Relaxed crystal structures

BaMg2O3 (P-3m1), relaxed in r2SCAN:
{"group": "P-3m1", "cell": {"a": 3.262, "c": 8.279}, "sites": [["Ba", "1a", 0, 0, 0], ["Mg", "2d", "2/3", "1/3", 0.3583], ["O", "2d", "1/3", "2/3", 0.2188], ["O", "1b", 0, 0, 0.5]]}
